Relaxed structures from a DFT study of Sn(OtBu)4 adsorbed on bare Cu(111)

They can include metastable forms and reference structures, such as a clean host or a free molecule. Learned potentials proposed many of the starting structures, and made any amorphous part.

A slab (C16Cu108H36O4Sn), relaxed in r2SCAN+rVV10 with the first 54 atoms held:
165
Lattice="13.0813 0 0 -6.5407 11.3288 0 0 0 30" pbc="T T F"
Cu 2.907 0 5
Cu 7.267 0 5
Cu 11.628 0 5
Cu 0.727 1.259 5
Cu 5.087 1.259 5
Cu 9.448 1.259 5
Cu -1.454 2.518 5
Cu 2.907 2.518 5
Cu 7.267 2.518 5
Cu 0.727 3.776 5
Cu 5.087 3.776 5
Cu 9.448 3.776 5
Cu -1.454 5.035 5
Cu 2.907 5.035 5
Cu 7.267 5.035 5
Cu -3.634 6.294 5
Cu 0.727 6.294 5
Cu 5.087 6.294 5
Cu -1.454 7.553 5
Cu 2.907 7.553 5
Cu 7.267 7.553 5
Cu -3.634 8.811 5
Cu 0.727 8.811 5
Cu 5.087 8.811 5
Cu -5.814 10.07 5
Cu -1.454 10.07 5
Cu 2.907 10.07 5
Cu 1.454 0 7.056
Cu 5.814 0 7.056
Cu 10.174 0 7.056
Cu -0.727 1.259 7.056
Cu 3.634 1.259 7.056
Cu 7.994 1.259 7.056
Cu 1.454 2.518 7.056
Cu 5.814 2.518 7.056
Cu 10.174 2.518 7.056
Cu -0.727 3.776 7.056
Cu 3.634 3.776 7.056
Cu 7.994 3.776 7.056
Cu -2.907 5.035 7.056
Cu 1.454 5.035 7.056
Cu 5.814 5.035 7.056
Cu -0.727 6.294 7.056
Cu 3.634 6.294 7.056
Cu 7.994 6.294 7.056
Cu -2.907 7.553 7.056
Cu 1.454 7.553 7.056
Cu 5.814 7.553 7.056
Cu -5.087 8.811 7.056
Cu -0.727 8.811 7.056
Cu 3.634 8.811 7.056
Cu -2.907 10.07 7.056
Cu 1.454 10.07 7.056
Cu 5.814 10.07 7.056
Cu 2.203 6.285 9.042
Cu 2.174 1.249 9.092
Cu 10.898 1.247 9.086
Cu 6.536 1.255 9.116
Cu 0.009 2.527 9.134
Cu 4.351 2.503 9.089
Cu 8.709 2.509 9.115
Cu 2.149 3.771 9.145
Cu 6.543 3.763 9.117
Cu 10.876 3.765 9.119
Cu 0.002 5.003 9.089
Cu 4.357 5.022 9.093
Cu 8.711 5.015 9.113
Cu -2.169 6.296 9.133
Cu 6.543 6.268 9.118
Cu 4.351 7.546 9.101
Cu 8.71 7.54 9.094
Cu -0.031 7.554 9.084
Cu -2.182 8.776 9.145
Cu 2.169 8.788 9.102
Cu 6.526 8.804 9.088
Cu -4.369 10.055 9.096
Cu -0.013 10.054 9.088
Cu 4.35 10.056 9.092
Cu -2.192 11.307 9.085
Cu 2.17 11.314 9.088
Cu 6.532 11.323 9.092
Cu 0.768 6.301 10.958
Cu 0.727 1.228 11.121
Cu 5.048 1.223 11.13
Cu 9.46 1.193 11.108
Cu 2.895 2.486 11.138
Cu 11.622 2.474 11.112
Cu 5.031 3.755 11.109
Cu -1.444 5.016 11.114
Cu 2.917 5.026 11.134
Cu -3.64 6.31 11.105
Cu 5.062 6.296 11.13
Cu 7.244 7.564 11.129
Cu -3.66 8.805 11.134
Cu 0.726 8.812 11.126
Cu 5.074 8.801 11.142
Cu 2.903 10.045 11.141
Cu -1.464 10.063 11.124
Cu 7.248 10.054 11.131
Cu -3.65 11.308 11.128
Cu 0.717 11.284 11.128
Cu 5.082 11.298 11.127
Cu 7.207 2.409 11.171
Cu 9.518 3.76 11.189
Cu 7.209 5.09 11.192
Cu 2.901 7.543 11.162
Cu 0.721 3.765 11.352
Cu -1.452 7.533 11.357
O 7.96 3.718 12.457
H -3.083 9.066 13.307
H 0.584 1.608 13.409
O 0.464 4.326 13.437
Sn 0.837 6.392 13.387
O -1.066 7.262 13.513
H -0.788 9.92 13.625
H -1.065 2.214 13.68
H 3.929 6.46 13.705
H 8.353 1.562 13.942
H 6.061 2.585 13.949
C 7.925 3.678 13.902
H 5.876 4.349 13.918
H 2.85 8.805 13.885
H 9.788 2.6 14.006
H 9.53 5.116 14.018
H 7.904 5.827 14.046
C -0.079 2.09 14.14
H -3.608 7.548 14.071
H 2.559 2.943 14.2
C -3.027 8.458 14.222
C 6.471 3.527 14.327
C 8.759 2.49 14.356
C 8.512 4.99 14.402
C 0.49 3.431 14.575
C -1.578 8.133 14.554
C -0.753 9.412 14.596
C 4.028 6.455 14.797
H 0.288 9.187 14.829
H -0.177 1.413 14.993
C 1.931 3.257 15.04
H 5.019 6.854 15.031
C 3.035 8.741 14.963
H -3.484 9.043 15.024
H 3.984 5.421 15.141
H 4.035 9.144 15.144
O 1.63 6.756 15.179
H -1.393 4.178 15.318
H 8.767 2.413 15.446
H 6.379 3.539 15.415
H 2.31 4.2 15.433
H -1.137 10.101 15.354
H 8.542 5.019 15.494
C 2.937 7.298 15.45
H 2.311 9.375 15.478
C -0.374 4.022 15.681
H 1.997 2.5 15.825
H -2.095 6.484 15.85
C -1.519 7.41 15.896
H 0.037 4.975 16.016
H -0.487 7.179 16.161
H -0.41 3.348 16.541
H -1.944 8.041 16.679
C 3.073 7.245 16.969
H 3.005 6.213 17.317
H 4.033 7.659 17.285
H 2.273 7.821 17.435

A slab (C16Cu108H36O4Sn), relaxed in r2SCAN+rVV10 with the first 54 atoms held:
165
Lattice="13.0813 0 0 -6.5407 11.3288 0 0 0 30" pbc="T T F"
Cu 2.907 0 5
Cu 7.267 0 5
Cu 11.628 0 5
Cu 0.727 1.259 5
Cu 5.087 1.259 5
Cu 9.448 1.259 5
Cu -1.454 2.518 5
Cu 2.907 2.518 5
Cu 7.267 2.518 5
Cu 0.727 3.776 5
Cu 5.087 3.776 5
Cu 9.448 3.776 5
Cu -1.454 5.035 5
Cu 2.907 5.035 5
Cu 7.267 5.035 5
Cu -3.634 6.294 5
Cu 0.727 6.294 5
Cu 5.087 6.294 5
Cu -1.454 7.553 5
Cu 2.907 7.553 5
Cu 7.267 7.553 5
Cu -3.634 8.811 5
Cu 0.727 8.811 5
Cu 5.087 8.811 5
Cu -5.814 10.07 5
Cu -1.454 10.07 5
Cu 2.907 10.07 5
Cu 1.454 0 7.056
Cu 5.814 0 7.056
Cu 10.174 0 7.056
Cu -0.727 1.259 7.056
Cu 3.634 1.259 7.056
Cu 7.994 1.259 7.056
Cu 1.454 2.518 7.056
Cu 5.814 2.518 7.056
Cu 10.174 2.518 7.056
Cu -0.727 3.776 7.056
Cu 3.634 3.776 7.056
Cu 7.994 3.776 7.056
Cu -2.907 5.035 7.056
Cu 1.454 5.035 7.056
Cu 5.814 5.035 7.056
Cu -0.727 6.294 7.056
Cu 3.634 6.294 7.056
Cu 7.994 6.294 7.056
Cu -2.907 7.553 7.056
Cu 1.454 7.553 7.056
Cu 5.814 7.553 7.056
Cu -5.087 8.811 7.056
Cu -0.727 8.811 7.056
Cu 3.634 8.811 7.056
Cu -2.907 10.07 7.056
Cu 1.454 10.07 7.056
Cu 5.814 10.07 7.056
Cu 2.169 1.246 9.08
Cu 6.533 1.248 9.095
Cu 10.892 1.245 9.092
Cu -0.009 2.499 9.101
Cu 4.347 2.501 9.095
Cu 8.712 2.505 9.092
Cu 2.17 3.762 9.089
Cu 6.532 3.759 9.089
Cu 10.891 3.762 9.093
Cu -0.008 5.02 9.083
Cu 4.359 5.034 9.113
Cu 8.712 5.025 9.09
Cu -2.188 6.28 9.096
Cu 2.175 6.289 9.102
Cu 6.523 6.279 9.111
Cu -0.011 7.543 9.086
Cu 4.355 7.538 9.118
Cu -4.354 7.557 9.131
Cu -2.21 8.8 9.137
Cu 2.178 8.792 9.105
Cu 6.521 8.8 9.122
Cu -4.356 10.039 9.128
Cu 4.36 10.045 9.116
Cu -0.012 10.06 9.088
Cu -2.187 11.318 9.084
Cu 2.173 11.318 9.086
Cu 6.543 11.317 9.102
Cu 2.912 0.034 11.089
Cu 11.611 0.008 11.136
Cu 9.435 1.248 11.137
Cu 0.712 1.256 11.142
Cu 5.092 1.252 11.124
Cu 2.9 2.517 11.136
Cu 7.267 2.498 11.134
Cu 11.61 2.501 11.132
Cu 5.089 3.74 11.13
Cu 9.438 3.742 11.129
Cu 0.708 3.759 11.13
Cu -1.459 5 11.123
Cu 2.873 4.985 11.111
Cu 7.268 4.993 11.126
Cu 9.449 6.239 11.122
Cu 0.691 6.263 11.122
Cu -1.444 7.516 11.12
Cu 7.278 7.524 11.106
Cu 0.693 8.801 11.119
Cu -1.449 10.062 11.12
Cu 2.87 10.092 11.115
Cu 7.257 10.073 11.139
Cu 0.719 11.316 11.125
Cu 5.108 6.215 11.202
Cu 2.813 7.53 11.158
Cu 5.098 8.852 11.206
Cu -3.621 8.759 11.333
O 4.287 7.528 12.488
H -3.099 6.332 13.237
O -3.629 8.992 13.406
H 5.787 0.563 13.454
Sn -3.862 11.059 13.527
H 0.187 2.171 13.597
H -1.238 7.906 13.739
H 8.336 6.656 13.84
H 4.194 2.545 13.865
H 2.705 5.91 13.877
C 4.157 7.512 13.931
H 2.16 8.335 13.895
H 3.45 9.554 13.926
H 11.472 0.452 13.956
H 4.39 5.368 14.005
C -3.686 6.687 14.1
H 6.231 7.027 14.195
H 5.91 8.772 14.155
C 3.676 6.126 14.336
C 3.141 8.579 14.315
O -5.707 10.977 14.29
C 6.035 0.595 14.523
C 5.532 7.808 14.507
C -3.26 8.095 14.484
H 6.89 1.266 14.635
C 0.524 2.04 14.633
H 1.6 2.234 14.672
C -1.75 8.156 14.676
H -0.202 10.919 14.825
C 4.468 2.502 14.927
H 9.58 5.985 14.916
C 11.785 0.376 15.003
H -1.454 9.162 14.978
C 0.203 0.63 15.117
H 5.311 3.181 15.075
O 3.719 0.2 15.167
H 0.025 2.796 15.246
C 4.837 1.077 15.334
H 3.569 6.054 15.421
H -1.426 7.449 15.443
H 3.046 8.654 15.4
H 5.005 10.704 15.364
H 3.624 2.863 15.519
H 11.217 1.104 15.588
H 5.502 7.825 15.599
H 8.016 8.536 15.584
C -3.989 8.52 15.756
H -3.669 9.514 16.07
C 0.663 0.444 16.564
H 1.74 0.603 16.638
H -3.768 7.817 16.563
C 5.165 1.028 16.825
H -6.1 10.756 16.893
H 5.401 0.004 17.119
H 6.021 1.666 17.055
H 0.151 1.145 17.227
H 4.307 1.365 17.41

The free adsorbate (C16H36O4Sn), relaxed in r2SCAN+rVV10:
57
C16H36O4Sn
Sn -0.001 0 0
C 1.042 2.94 -0.599
C 0.964 2.738 0.91
C 2.343 2.902 1.54
C -0.019 3.727 1.529
O 0.502 1.417 1.252
H 1.394 3.946 -0.836
H 0.061 2.809 -1.063
H 1.733 2.227 -1.054
H 2.293 2.684 2.607
H 3.059 2.218 1.081
H 2.712 3.922 1.407
H 0.327 4.754 1.395
H -0.123 3.528 2.596
H -1.001 3.634 1.063
C -1.05 -2.942 -0.577
C -0.957 -2.734 0.93
C 0.033 -3.718 1.543
C -2.33 -2.898 1.574
O -0.496 -1.41 1.262
H -1.401 -3.951 -0.806
H -0.074 -2.811 -1.051
H -1.747 -2.232 -1.028
H -0.312 -4.746 1.418
H 0.148 -3.515 2.609
H 1.011 -3.626 1.067
H -2.699 -3.918 1.449
H -2.269 -2.676 2.64
H -3.051 -2.216 1.12
C 2.947 -1.031 0.581
C 2.729 -0.972 -0.926
C 2.875 -2.362 -1.539
C 3.719 -0.007 -1.57
O 1.409 -0.502 -1.26
H 2.233 -1.708 1.054
H 2.831 -0.042 1.031
H 3.953 -1.389 0.811
H 3.892 -2.738 -1.412
H 2.189 -3.064 -1.064
H 2.646 -2.324 -2.605
H 3.509 0.086 -2.636
H 4.744 -0.36 -1.443
H 3.639 0.983 -1.116
C -2.887 2.353 -1.535
C -2.736 0.968 -0.913
C -3.73 -0.002 -1.542
C -2.943 1.037 0.595
O -1.418 0.496 -1.253
H -2.666 2.307 -2.602
H -2.197 3.059 -1.07
H -3.903 2.73 -1.403
H -3.648 -0.988 -1.081
H -4.755 0.352 -1.411
H -3.528 -0.103 -2.609
H -2.225 1.718 1.058
H -2.823 0.052 1.052
H -3.947 1.397 0.831

A slab (C16Cu108H36O4Sn), relaxed in rev-vdW-DF2 with the first 54 atoms held:
165
Lattice="13.2553 0 0 -6.6277 11.4794 0 0 0 30.399" pbc="T T F"
Cu 2.946 0 5.066
Cu 7.364 0 5.066
Cu 11.783 0 5.066
Cu 0.737 1.276 5.066
Cu 5.155 1.276 5.066
Cu 9.574 1.276 5.066
Cu -1.473 2.551 5.066
Cu 2.946 2.551 5.066
Cu 7.364 2.551 5.066
Cu 0.737 3.826 5.066
Cu 5.155 3.826 5.066
Cu 9.574 3.826 5.066
Cu -1.473 5.102 5.066
Cu 2.946 5.102 5.066
Cu 7.364 5.102 5.066
Cu -3.682 6.378 5.066
Cu 0.737 6.378 5.066
Cu 5.155 6.378 5.066
Cu -1.473 7.654 5.066
Cu 2.946 7.654 5.066
Cu 7.364 7.654 5.066
Cu -3.682 8.928 5.066
Cu 0.737 8.928 5.066
Cu 5.155 8.928 5.066
Cu -5.891 10.204 5.066
Cu -1.473 10.204 5.066
Cu 2.946 10.204 5.066
Cu 1.473 0 7.15
Cu 5.891 0 7.15
Cu 10.309 0 7.15
Cu -0.737 1.276 7.15
Cu 3.682 1.276 7.15
Cu 8.1 1.276 7.15
Cu 1.473 2.551 7.15
Cu 5.891 2.551 7.15
Cu 10.309 2.551 7.15
Cu -0.737 3.826 7.15
Cu 3.682 3.826 7.15
Cu 8.1 3.826 7.15
Cu -2.946 5.102 7.15
Cu 1.473 5.102 7.15
Cu 5.891 5.102 7.15
Cu -0.737 6.378 7.15
Cu 3.682 6.378 7.15
Cu 8.1 6.378 7.15
Cu -2.946 7.654 7.15
Cu 1.473 7.654 7.15
Cu 5.891 7.654 7.15
Cu -5.155 8.928 7.15
Cu -0.737 8.928 7.15
Cu 3.682 8.928 7.15
Cu -2.946 10.204 7.15
Cu 1.473 10.204 7.15
Cu 5.891 10.204 7.15
Cu 6.613 1.254 9.205
Cu 4.402 2.532 9.22
Cu 8.832 2.534 9.204
Cu 2.193 3.797 9.218
Cu 6.616 3.816 9.204
Cu -0.006 5.077 9.216
Cu 4.408 5.09 9.207
Cu 8.828 5.09 9.204
Cu -2.221 6.351 9.206
Cu 2.2 6.36 9.21
Cu 6.615 6.366 9.209
Cu -0.009 7.634 9.209
Cu 4.409 7.641 9.21
Cu 8.823 7.648 9.205
Cu -2.222 8.909 9.204
Cu 2.202 8.909 9.208
Cu 6.625 8.924 9.215
Cu -0.012 10.185 9.203
Cu 4.414 10.198 9.214
Cu 2.211 11.465 9.205
Cu 6.624 11.473 9.217
Cu 2.204 1.244 9.257
Cu 11.056 1.284 9.269
Cu -0.027 2.527 9.255
Cu 11.056 3.78 9.261
Cu -4.411 10.224 9.273
Cu -2.248 11.465 9.261
Cu 9.527 3.826 11.241
Cu -1.462 10.146 11.243
Cu 0.727 11.439 11.25
Cu 0.715 1.245 11.286
Cu 9.529 1.243 11.262
Cu 5.166 1.266 11.262
Cu 2.934 2.545 11.287
Cu 7.342 2.542 11.251
Cu 0.727 3.804 11.283
Cu 5.145 3.817 11.268
Cu -1.482 5.096 11.261
Cu 2.938 5.087 11.266
Cu 7.335 5.09 11.275
Cu 0.728 6.356 11.274
Cu 5.138 6.359 11.282
Cu 9.552 6.364 11.265
Cu -1.481 7.614 11.269
Cu 2.934 7.625 11.282
Cu 7.347 7.625 11.273
Cu -3.693 8.885 11.263
Cu 0.735 8.89 11.276
Cu 5.134 8.895 11.268
Cu 2.926 10.17 11.271
Cu 7.345 10.176 11.282
Cu 5.137 11.437 11.281
Cu 11.716 2.541 11.564
Cu -3.648 11.447 11.565
H 5.616 0.698 13.298
H 9.163 1.976 13.336
H 9.891 4.283 13.365
H -1.724 9.878 13.371
O 2.898 0.331 13.525
O 11.87 2.339 13.548
H 3.188 3.716 13.646
H 0.668 4.649 13.602
H 7.472 9.585 13.582
H 4.947 10.511 13.678
Sn 0.747 1.362 13.857
C 5.145 0.909 14.284
C 9.622 1.795 14.332
H 4.864 1.968 14.312
C 10.427 4.152 14.329
H -1.961 4.826 14.319
H -3.119 9.339 14.341
C -2.261 10.024 14.333
H 9.888 0.734 14.4
C 3.93 0.002 14.491
C 10.847 2.693 14.515
C 0.858 4.957 14.648
H 1.268 5.98 14.626
H 6.893 8.236 14.594
C 7.297 9.26 14.626
C 3.213 4.09 14.687
H 3.566 5.134 14.659
H 4.592 9.07 14.667
C 4.94 10.116 14.711
H 5.922 0.723 15.044
H 8.845 2.019 15.081
H 9.734 4.471 15.124
H -4.987 9.238 15.136
H -1.56 9.731 15.132
H -0.105 4.978 15.174
O 0.185 0.083 15.315
O 1.343 2.643 15.299
H 3.943 3.493 15.251
C 1.826 3.986 15.328
C 6.335 10.217 15.333
H 4.215 10.697 15.297
C 3.389 0.214 15.913
C 11.396 2.504 15.938
H 3.055 1.251 16.052
H 11.717 1.467 16.097
H -0.985 3.143 16.108
H -4.105 11.048 16.103
H -2.452 11.463 16.646
H 10.617 2.761 16.671
C 1.936 4.343 16.819
C 6.251 9.839 16.821
H 2.317 5.367 16.948
H 5.876 8.811 16.942
H 2.619 3.645 17.324
H 0.95 4.268 17.301
H 7.245 9.911 17.287
H 5.574 10.528 17.346

A slab (C16Cu108H36O4Sn), relaxed in vdW-DF2 with the first 54 atoms held:
165
Lattice="13.7917 0 0 -6.8958 11.9439 0 0 0 31.629" pbc="T T F"
Cu 3.065 0 5.271
Cu 7.662 0 5.271
Cu 12.259 0 5.271
Cu 0.766 1.327 5.271
Cu 5.363 1.327 5.271
Cu 9.961 1.327 5.271
Cu -1.533 2.655 5.271
Cu 3.065 2.655 5.271
Cu 7.662 2.655 5.271
Cu 0.767 3.981 5.271
Cu 5.363 3.981 5.271
Cu 9.961 3.981 5.271
Cu -1.533 5.308 5.271
Cu 3.065 5.308 5.271
Cu 7.662 5.308 5.271
Cu -3.831 6.636 5.271
Cu 0.766 6.636 5.271
Cu 5.363 6.636 5.271
Cu -1.533 7.963 5.271
Cu 3.065 7.963 5.271
Cu 7.662 7.963 5.271
Cu -3.831 9.289 5.271
Cu 0.767 9.289 5.271
Cu 5.363 9.289 5.271
Cu -6.13 10.617 5.271
Cu -1.533 10.617 5.271
Cu 3.065 10.617 5.271
Cu 1.533 0 7.439
Cu 6.13 0 7.439
Cu 10.726 0 7.439
Cu -0.766 1.327 7.439
Cu 3.831 1.327 7.439
Cu 8.428 1.327 7.439
Cu 1.533 2.655 7.439
Cu 6.13 2.655 7.439
Cu 10.726 2.655 7.439
Cu -0.766 3.981 7.439
Cu 3.831 3.981 7.439
Cu 8.428 3.981 7.439
Cu -3.065 5.308 7.439
Cu 1.533 5.308 7.439
Cu 6.13 5.308 7.439
Cu -0.767 6.636 7.439
Cu 3.831 6.636 7.439
Cu 8.428 6.636 7.439
Cu -3.065 7.963 7.439
Cu 1.533 7.963 7.439
Cu 6.13 7.963 7.439
Cu -5.363 9.289 7.439
Cu -0.767 9.289 7.439
Cu 3.831 9.289 7.439
Cu -3.065 10.617 7.439
Cu 1.533 10.617 7.439
Cu 6.13 10.617 7.439
Cu 6.876 1.295 9.567
Cu 11.502 1.328 9.642
Cu 4.574 2.625 9.58
Cu 9.187 2.629 9.569
Cu 2.272 3.941 9.582
Cu 6.878 3.963 9.571
Cu -0.018 5.271 9.58
Cu 4.58 5.286 9.577
Cu 9.182 5.288 9.572
Cu -2.317 6.595 9.576
Cu 2.281 6.607 9.58
Cu 6.876 6.614 9.58
Cu -0.018 7.932 9.578
Cu 4.582 7.939 9.58
Cu 9.175 7.947 9.574
Cu -2.32 9.259 9.572
Cu 2.284 9.257 9.577
Cu 6.889 9.274 9.579
Cu -4.592 10.631 9.649
Cu -0.019 10.587 9.566
Cu 4.587 10.599 9.578
Cu -2.36 11.92 9.644
Cu 2.294 11.914 9.566
Cu 6.893 11.937 9.602
Cu 2.276 1.279 9.659
Cu -0.032 2.604 9.657
Cu 11.507 3.908 9.651
Cu 5.375 1.311 11.698
Cu 9.896 1.273 11.693
Cu 7.631 2.631 11.704
Cu 3.056 2.65 11.721
Cu 0.741 3.956 11.72
Cu 5.348 3.962 11.73
Cu 9.899 3.97 11.693
Cu -1.555 5.281 11.723
Cu 3.048 5.284 11.727
Cu 7.625 5.284 11.738
Cu 0.746 6.603 11.734
Cu 5.338 6.603 11.749
Cu 9.933 6.609 11.731
Cu -1.552 7.904 11.733
Cu 3.043 7.918 11.748
Cu 7.638 7.918 11.731
Cu -3.847 9.235 11.718
Cu 0.756 9.235 11.737
Cu 5.335 9.238 11.726
Cu -1.524 10.539 11.69
Cu 3.034 10.562 11.727
Cu 7.641 10.566 11.721
Cu 0.745 11.886 11.701
Cu 5.328 11.873 11.719
Cu 0.739 1.282 11.819
Cu 12.136 2.627 12.187
Cu -3.755 11.895 12.184
H 5.707 0.869 14.002
H 9.575 1.679 14.002
H 10.152 4.104 14.056
H -1.777 10.393 14.055
O 3.011 0.288 14.173
O 12.265 2.276 14.177
H 0.594 4.61 14.231
H 7.783 9.893 14.232
H 3.137 3.815 14.385
H 5.234 10.668 14.389
Sn 0.733 1.279 14.526
C 5.235 1.007 14.982
C 10.045 1.543 14.984
C 10.678 3.987 15.011
H -2.299 4.712 15.039
H -3.127 9.791 15.029
C -2.308 10.512 15.007
H 10.4 0.517 15.052
H 4.887 2.036 15.051
C 4.066 0.013 15.169
C 11.207 2.544 15.173
C 0.695 4.916 15.277
H 1.029 5.959 15.29
H 7.355 8.542 15.291
C 7.684 9.586 15.278
C 3.111 4.175 15.418
H 3.417 5.226 15.417
H 4.964 9.259 15.427
C 5.264 10.312 15.424
H 6.01 0.845 15.739
H 9.268 1.698 15.74
H -0.291 4.864 15.738
H -5.122 9.643 15.739
H 9.967 4.228 15.806
H -1.602 10.264 15.806
O 1.289 2.615 15.993
H 3.84 3.606 15.998
C 1.698 4.008 16.02
C 6.677 10.489 16.022
H 4.533 10.879 16.003
O -6.715 11.885 15.993
C 3.483 0.188 16.593
C 11.789 2.373 16.599
H 3.098 1.197 16.736
H 12.179 1.367 16.743
H -1.187 3.072 16.775
H -4.234 11.439 16.768
H 11.002 2.559 17.336
H -2.63 11.941 17.332
C 1.727 4.386 17.521
C 6.654 10.113 17.524
H 2.048 5.423 17.652
H 6.34 9.073 17.657
H 0.734 4.268 17.959
H 7.647 10.238 17.96
H 2.418 3.733 18.058
H 5.96 10.761 18.061

The free adsorbate (C16H36O4Sn), relaxed in rev-vdW-DF2:
57
C16H36O4Sn
Sn 0.002 -0.001 0.001
C -0.276 -1.452 -2.946
C 0.928 -0.514 -2.84
C 2.211 -1.302 -2.561
C 1.071 0.32 -4.115
O 0.726 0.461 -1.787
H -0.161 -2.142 -3.796
H -1.202 -0.877 -3.088
H -0.378 -2.065 -2.036
H 3.063 -0.613 -2.47
H 2.117 -1.873 -1.626
H 2.422 -2.007 -3.379
H 1.263 -0.327 -4.983
H 1.907 1.026 -4.012
H 0.152 0.894 -4.3
C 1.727 2.985 2.512
C 1.683 2.229 1.182
C 2.854 1.25 1.085
C 1.689 3.205 0.003
O 0.421 1.516 1.209
H 2.641 3.593 2.583
H 1.707 2.279 3.353
H 0.856 3.65 2.596
H 3.815 1.782 1.144
H 2.836 0.71 0.124
H 2.812 0.515 1.902
H 2.612 3.805 -0.004
H 1.622 2.66 -0.95
H 0.832 3.891 0.078
C 1.444 -3.519 1.932
C 0.298 -2.564 1.593
C -0.072 -1.718 2.813
C -0.918 -3.337 1.077
O 0.822 -1.728 0.531
H 2.318 -2.956 2.288
H 1.738 -4.088 1.039
H 1.139 -4.229 2.715
H -0.395 -2.357 3.649
H 0.79 -1.121 3.144
H -0.906 -1.036 2.58
H -1.727 -2.645 0.802
H -1.298 -4.028 1.846
H -0.641 -3.926 0.19
C -2.983 1.432 1.478
C -2.908 0.848 0.065
C -2.503 1.921 -0.947
C -4.244 0.216 -0.331
O -1.966 -0.253 0.05
H -2.011 1.853 1.773
H -3.259 0.646 2.196
H -3.739 2.23 1.533
H -2.393 1.484 -1.95
H -3.259 2.719 -0.995
H -1.547 2.39 -0.661
H -4.506 -0.587 0.372
H -4.178 -0.214 -1.341
H -5.048 0.968 -0.32

The free adsorbate (C16H36O4Sn), relaxed in vdW-DF2:
57
C16H36O4Sn
Sn 0.001 0 0
C -0.262 -1.462 -3.048
C 0.964 -0.54 -2.899
C 2.238 -1.352 -2.591
C 1.152 0.321 -4.164
O 0.746 0.447 -1.822
H -0.135 -2.134 -3.901
H -1.168 -0.872 -3.205
H -0.399 -2.081 -2.157
H 3.09 -0.679 -2.468
H 2.115 -1.932 -1.674
H 2.461 -2.043 -3.41
H 1.352 -0.313 -5.032
H 1.991 1.006 -4.033
H 0.253 0.909 -4.359
C 1.728 3.076 2.516
C 1.724 2.29 1.189
C 2.915 1.313 1.135
C 1.733 3.247 -0.019
O 0.446 1.552 1.214
H 2.629 3.69 2.593
H 1.698 2.39 3.364
H 0.855 3.73 2.569
H 3.861 1.857 1.205
H 2.923 0.755 0.194
H 2.864 0.601 1.962
H 2.641 3.858 -0.019
H 1.693 2.688 -0.956
H 0.87 3.915 0.027
C 1.439 -3.608 1.921
C 0.286 -2.628 1.625
C -0.053 -1.795 2.877
C -0.955 -3.379 1.103
O 0.816 -1.763 0.552
H 2.319 -3.064 2.268
H 1.706 -4.159 1.018
H 1.143 -4.324 2.692
H -0.363 -2.447 3.699
H 0.817 -1.221 3.202
H -0.875 -1.102 2.677
H -1.757 -2.679 0.859
H -1.326 -4.08 1.856
H -0.699 -3.944 0.204
C -3.016 1.478 1.505
C -2.973 0.878 0.085
C -2.602 1.948 -0.961
C -4.318 0.213 -0.273
O -2.004 -0.235 0.058
H -2.051 1.915 1.769
H -3.258 0.7 2.232
H -3.779 2.259 1.569
H -2.515 1.5 -1.953
H -3.367 2.728 -1
H -1.652 2.43 -0.711
H -4.55 -0.576 0.443
H -4.268 -0.228 -1.27
H -5.125 0.95 -0.255
